Relaxed structures: P-3m1 Pr2O2Se(0001) on Fd-3m Si(111)

7 cells of Pr2O2Se(0001) on 7 of Si(111), with [4-510] along [2-31]; the film is strained by −4.7% and −4.7% in the plane and +4.3% along its normal. The learned potential PET-MAD placed the film on the substrate, for up to three pairs of terminations. DFT then relaxed up to 6 Å on each side of the interface, with the rest of the substrate held and the rest of the film rigid, and the same atoms of each slab alone.

The interface (7 H, 42 O, 42 Pr, 21 Se and 112 Si atoms), relaxed in r2SCAN+rVV10:
224
Lattice="-1.9202 9.9774 0 -7.6806 -6.6516 0 0 0 60.48" pbc="T T F"
H -5.749 -3.32 6.813
H -7.669 0.006 6.813
H -3.829 0.006 6.813
H -9.589 3.332 6.813
H -5.749 3.332 6.813
H -1.909 3.332 6.813
H -3.829 6.657 6.813
Si -5.752 -3.322 8.307
Si -7.672 0.004 8.307
Si -3.832 0.004 8.307
Si -9.592 3.33 8.307
Si -5.752 3.33 8.307
Si -1.911 3.33 8.307
Si -3.832 6.655 8.307
Si -7.673 -2.215 9.063
Si -3.833 -2.215 9.063
Si -5.753 1.111 9.063
Si -1.913 1.111 9.063
Si -7.673 4.437 9.063
Si -3.833 4.437 9.063
Si -1.912 7.763 9.063
Si -7.671 -2.214 11.412
Si -3.831 -2.214 11.412
Si -5.751 1.112 11.412
Si -1.911 1.112 11.412
Si -7.671 4.438 11.412
Si -3.831 4.438 11.412
Si -1.911 7.764 11.412
Si -7.671 -4.431 12.191
Si -5.751 -1.106 12.191
Si -1.911 -1.106 12.191
Si -7.671 2.22 12.191
Si -3.831 2.22 12.191
Si -5.751 5.546 12.191
Si -1.91 5.546 12.191
Si -7.681 -4.434 14.538
Si -5.76 -1.109 14.538
Si -1.92 -1.109 14.538
Si -7.681 2.217 14.538
Si -3.84 2.217 14.538
Si -5.76 5.543 14.538
Si -1.92 5.543 14.538
Si -5.76 -3.326 15.322
Si -7.681 0 15.322
Si -3.84 0 15.322
Si 0 0 15.322
Si -5.76 3.326 15.322
Si -1.92 3.326 15.322
Si -3.84 6.652 15.322
Si -5.76 -3.326 17.674
Si -7.681 0 17.674
Si -3.84 0 17.674
Si 0 0 17.674
Si -5.76 3.326 17.674
Si -1.92 3.326 17.674
Si -3.84 6.652 17.674
Si -7.681 -2.217 18.458
Si -3.84 -2.217 18.458
Si -5.76 1.109 18.458
Si -1.92 1.109 18.458
Si -7.681 4.434 18.458
Si -3.84 4.434 18.458
Si -1.92 7.76 18.458
Si -7.681 -2.217 20.809
Si -3.84 -2.217 20.809
Si -5.76 1.109 20.809
Si -1.92 1.109 20.809
Si -7.681 4.434 20.809
Si -3.84 4.434 20.809
Si -1.92 7.76 20.809
Si -7.681 -4.434 21.593
Si -5.76 -1.109 21.593
Si -1.92 -1.109 21.593
Si -7.681 2.217 21.593
Si -3.84 2.217 21.593
Si -5.76 5.543 21.593
Si -1.92 5.543 21.593
Si -7.681 -4.434 23.945
Si -5.76 -1.109 23.945
Si -1.92 -1.109 23.945
Si -7.681 2.217 23.945
Si -3.84 2.217 23.945
Si -5.76 5.543 23.945
Si -1.92 5.543 23.945
Si -5.76 -3.326 24.729
Si -7.681 0 24.729
Si -3.84 0 24.729
Si 0 0 24.729
Si -5.76 3.326 24.729
Si -1.92 3.326 24.729
Si -3.84 6.652 24.729
Si -5.739 -3.316 27.084
Si -7.705 -0.018 27.098
Si -3.843 -0.002 27.066
Si -0.024 0.013 27.082
Si -5.766 3.297 27.083
Si -1.926 3.352 27.097
Si -3.815 6.64 27.097
Si -7.684 4.433 27.795
Si -7.663 -2.234 27.907
Si -3.794 -2.205 27.852
Si -5.772 1.057 27.853
Si -1.959 1.139 27.852
Si -3.867 4.422 27.901
Si -1.918 7.785 27.904
Si -7.681 4.43 30.105
Si -3.724 -2.225 30.21
Si -5.823 1.006 30.212
Si -1.976 1.208 30.211
Si -7.69 -2.328 30.285
Si -3.922 4.494 30.277
Si -1.821 7.802 30.281
Si -1.918 5.54 30.904
Si -5.689 -1.275 31.014
Si -1.815 -0.972 31.014
Si -4.014 2.235 31.013
Si -5.878 5.594 31.048
Si -7.671 -4.575 31.057
Si -7.567 2.29 31.06
O -5.471 -1.496 32.715
O -1.736 -0.669 32.714
O -4.32 2.158 32.713
O -8.221 0.567 33.47
O -1.168 3.5 33.471
O -4.074 5.904 33.47
O -7.685 4.437 33.645
Pr -6.627 -3.492 33.769
Pr -3.201 -2.195 33.784
Pr -6.071 0.539 33.775
Pr -2.266 1.652 33.78
Pr -9.03 2.665 33.768
Pr -5.481 4.151 33.766
Pr -1.927 5.541 34.05
Se -3.848 0 35.793
Se -4.418 -3.79 35.946
Se -7.304 -1.408 35.946
Se -0.28 1.397 35.946
Se -6.842 2.386 35.944
Se -3.338 3.695 35.947
Se -2.82 7.687 35.946
Pr -5.216 -1.747 38.048
Pr -1.653 -0.315 38.048
Pr -8.238 0.631 38.023
Pr -4.674 2.055 38.048
Pr -1.104 3.484 38.023
Pr -7.688 4.432 38.04
Pr -4.121 5.856 38.023
O -6.59 -3.486 38.71
O -3.024 -2.061 38.71
O -6.042 0.315 38.71
O -2.476 1.74 38.71
O -9.059 2.69 38.71
O -5.493 4.116 38.71
O -1.927 5.541 38.71
O -5.22 -1.745 40.522
O -1.654 -0.319 40.522
O -8.238 0.631 40.522
O -4.671 2.056 40.522
O -1.105 3.482 40.522
O -7.689 4.432 40.522
O -4.123 5.857 40.522
Pr -6.591 -3.486 41.199
Pr -3.025 -2.061 41.199
Pr -6.043 0.315 41.199
Pr -2.477 1.74 41.199
Pr -9.06 2.69 41.199
Pr -5.494 4.116 41.199
Pr -1.928 5.541 41.199
Se -4.396 -3.803 43.31
Se -7.413 -1.427 43.31
Se -3.847 -0.002 43.31
Se -0.281 1.423 43.31
Se -6.865 2.374 43.31
Se -3.299 3.799 43.31
Se -2.75 7.6 43.31
Pr -5.219 -1.744 45.423
Pr -1.653 -0.319 45.423
Pr -8.236 0.631 45.423
Pr -4.67 2.057 45.423
Pr -1.104 3.482 45.423
Pr -7.688 4.432 45.423
Pr -4.122 5.857 45.423
O -6.59 -3.486 46.099
O -3.024 -2.061 46.099
O -6.042 0.315 46.099
O -2.476 1.74 46.099
O -9.059 2.69 46.099
O -5.493 4.116 46.099
O -1.927 5.541 46.099
O -5.22 -1.745 47.911
O -1.654 -0.319 47.911
O -8.238 0.631 47.911
O -4.671 2.056 47.911
O -1.105 3.482 47.911
O -7.689 4.432 47.911
O -4.123 5.857 47.911
Pr -6.591 -3.486 48.589
Pr -3.025 -2.061 48.589
Pr -6.043 0.315 48.589
Pr -2.477 1.74 48.589
Pr -9.06 2.69 48.589
Pr -5.494 4.116 48.589
Pr -1.928 5.541 48.589
Se -4.397 -3.801 50.745
Se -7.415 -1.425 50.745
Se -3.849 0 50.745
Se -0.283 1.425 50.745
Se -6.866 2.375 50.745
Se -3.3 3.801 50.745
Se -2.752 7.602 50.745
Pr -5.219 -1.748 52.896
Pr -1.653 -0.322 52.896
Pr -8.236 0.628 52.896
Pr -4.67 2.053 52.896
Pr -1.104 3.479 52.896
Pr -7.687 4.429 52.896
Pr -4.121 5.854 52.896
O -6.589 -3.489 53.554
O -3.023 -2.064 53.554
O -6.041 0.312 53.554
O -2.475 1.737 53.554
O -9.058 2.688 53.554
O -5.492 4.113 53.554
O -1.926 5.538 53.554

The strained slab of P-3m1 Pr2O2Se(0001) alone (42 O, 42 Pr and 21 Se atoms), relaxed in r2SCAN+rVV10:
105
Lattice="-1.9202 9.9774 0 -7.6806 -6.6516 0 0 0 33.6" pbc="T T F"
O -5.218 -1.743 6.653
O -1.652 -0.318 6.654
O -8.236 0.633 6.653
O -4.67 2.058 6.654
O -1.104 3.483 6.653
O -7.687 4.434 6.653
O -4.121 5.859 6.653
Pr -6.59 -3.485 7.325
Pr -3.024 -2.06 7.325
Pr -6.041 0.316 7.325
Pr -2.475 1.741 7.326
Pr -9.059 2.692 7.325
Pr -5.493 4.117 7.325
Pr -1.927 5.542 7.325
Se -4.395 -3.802 9.429
Se -7.412 -1.426 9.429
Se -3.846 -0.001 9.429
Se -0.28 1.425 9.429
Se -6.864 2.375 9.429
Se -3.298 3.8 9.429
Se -2.749 7.601 9.429
Pr -5.218 -1.743 11.534
Pr -1.652 -0.318 11.534
Pr -8.235 0.632 11.534
Pr -4.669 2.058 11.534
Pr -1.103 3.483 11.534
Pr -7.686 4.433 11.534
Pr -4.12 5.859 11.534
O -6.589 -3.485 12.208
O -3.023 -2.06 12.208
O -6.04 0.316 12.208
O -2.474 1.741 12.208
O -9.058 2.691 12.208
O -5.492 4.117 12.208
O -1.926 5.542 12.208
O -5.219 -1.744 14.02
O -1.653 -0.318 14.02
O -8.236 0.632 14.02
O -4.67 2.057 14.02
O -1.104 3.483 14.02
O -7.688 4.433 14.02
O -4.122 5.858 14.02
Pr -6.59 -3.485 14.698
Pr -3.024 -2.06 14.698
Pr -6.041 0.316 14.698
Pr -2.475 1.741 14.698
Pr -9.059 2.691 14.698
Pr -5.493 4.117 14.698
Pr -1.927 5.542 14.698
Se -4.395 -3.802 16.809
Se -7.412 -1.426 16.809
Se -3.846 -0.001 16.809
Se -0.28 1.424 16.809
Se -6.863 2.375 16.809
Se -3.297 3.8 16.809
Se -2.749 7.601 16.809
Pr -5.218 -1.743 18.921
Pr -1.652 -0.318 18.921
Pr -8.235 0.632 18.921
Pr -4.669 2.058 18.921
Pr -1.103 3.483 18.921
Pr -7.686 4.433 18.921
Pr -4.12 5.858 18.921
O -6.589 -3.485 19.597
O -3.023 -2.06 19.597
O -6.04 0.316 19.597
O -2.474 1.741 19.597
O -9.058 2.691 19.597
O -5.492 4.117 19.597
O -1.926 5.542 19.597
O -5.219 -1.744 21.409
O -1.653 -0.318 21.409
O -8.236 0.632 21.409
O -4.67 2.057 21.409
O -1.104 3.483 21.409
O -7.688 4.433 21.409
O -4.122 5.858 21.409
Pr -6.59 -3.485 22.087
Pr -3.024 -2.06 22.087
Pr -6.041 0.316 22.087
Pr -2.475 1.741 22.087
Pr -9.059 2.691 22.087
Pr -5.493 4.117 22.087
Pr -1.927 5.542 22.087
Se -4.396 -3.8 24.243
Se -7.414 -1.425 24.243
Se -3.848 0.001 24.243
Se -0.282 1.426 24.243
Se -6.865 2.376 24.243
Se -3.299 3.802 24.243
Se -2.751 7.603 24.243
Pr -5.217 -1.747 26.395
Pr -1.651 -0.321 26.395
Pr -8.235 0.629 26.395
Pr -4.669 2.054 26.395
Pr -1.103 3.479 26.395
Pr -7.686 4.43 26.395
Pr -4.12 5.855 26.395
O -6.588 -3.488 27.052
O -3.022 -2.063 27.052
O -6.04 0.313 27.052
O -2.474 1.738 27.052
O -9.057 2.688 27.052
O -5.491 4.114 27.052
O -1.925 5.539 27.052
